Relaxed structures from a DFT study of the aqueous equilibrium [SnCl3(OH)3]²⁻ + Cl⁻ + H⁺ ⇌ [SnCl4(OH)2]²⁻ + H2O

They can include metastable forms and fragments. Learned potentials proposed many of the starting structures.

A dissolved species (4 Cl, 2 H, 2 O and 1 Sn atoms, charge -2, singlet), relaxed in B3LYP-D4 in a continuum of water:
9
pbc="F F F"
Sn -0.071 -0.068 0.123
Cl 2.014 -0.509 -1.253
Cl 0.315 -2.19 1.39
Cl -2.009 0.502 1.597
Cl -0.56 1.964 -1.315
O -1.242 -1.155 -1.165
O 1.11 1.026 1.397
H -1.578 -0.539 -1.836
H 2.02 0.968 1.063

A dissolved species (4 Cl, 2 H, 2 O and 1 Sn atoms, charge -2, singlet), relaxed in B3LYP-D4 in a continuum of water:
9
pbc="F F F"
Sn 0.193 0.075 -0.055
Cl -2.119 -0.747 0.579
Cl -0.796 2.332 -0.626
Cl 1.139 -2.198 0.529
Cl 2.454 0.883 -0.676
O 0.504 0.702 1.875
O -0.108 -0.549 -1.988
H -0.294 0.493 2.387
H -0.972 -0.991 -2.025

A dissolved species (4 Cl, 2 H, 2 O and 1 Sn atoms, charge -2, singlet), relaxed in B3LYP-D4 in a continuum of water:
9
pbc="F F F"
Sn -0.21 0.029 -0.135
Cl 1.767 1.357 -0.989
Cl -1.155 0.039 -2.458
Cl -2.145 -1.368 0.619
Cl -1.465 2.151 0.37
O 0.536 0.095 1.785
O 0.844 -1.702 -0.481
H 0.166 0.87 2.236
H 1.663 -1.47 -0.947

A dissolved species (4 Cl, 2 H, 2 O and 1 Sn atoms, charge -2, singlet), relaxed in B3LYP-D4 in a continuum of water:
9
pbc="F F F"
Sn 0.104 -0.295 -0.219
Cl 2.011 -1.244 -1.516
Cl 1.406 -0.487 1.947
Cl -1.318 -0.12 -2.274
Cl -0.77 -2.621 0.158
O -1.458 0.528 0.854
O 0.927 1.562 -0.579
H -1.24 0.461 1.797
H 0.339 2.217 -0.169

A dissolved species with 12 outer waters (4 Cl, 26 H, 14 O and 1 Sn atoms, charge -2, singlet), relaxed in B3LYP-D4 in a continuum of water:
45
pbc="F F F"
Sn 0.336 -0.009 -0.203
Cl 2.52 -0.894 -1.057
Cl 0.325 -1.762 1.595
Cl -1.816 0.931 0.673
Cl 0.322 1.711 -2.03
O -0.696 -1.334 -1.374
O 1.307 1.283 1.075
H -1.103 -0.891 -2.156
H 2.262 1.052 1.169
O 0.517 1.373 3.656
H -0.077 0.62 3.792
H 0.779 1.313 2.698
O -3.001 -2.463 -0.453
H -2.887 -3.385 -0.775
H -2.138 -2.033 -0.681
O 4.343 3.538 0.493
H 3.38 3.749 0.432
H 4.678 4.092 1.214
O 0.093 -3.85 -2.013
H 0.706 -4.101 -1.287
H -0.144 -2.908 -1.807
O -1.134 4.121 0.975
H -1.393 3.195 0.804
H -0.186 4.145 0.717
O 4.076 0.885 1.244
H 4.075 0.354 0.429
H 4.263 1.81 0.953
O -4.416 -0.88 -2.157
H -3.98 -1.521 -1.534
H -4.998 -1.42 -2.712
O -2.336 -4.981 -1.508
H -1.418 -4.646 -1.694
H -2.222 -5.66 -0.826
O -0.831 3.822 3.769
H -0.374 2.95 3.778
H -0.972 3.998 2.813
O -2.112 -0.145 -3.476
H -2.987 -0.324 -3.052
H -1.898 0.776 -3.255
O 1.586 3.804 0.267
H 1.46 2.857 0.57
H 1.454 3.749 -0.694
O 1.76 -4.318 0.207
H 1.415 -3.532 0.678
H 1.463 -5.07 0.742
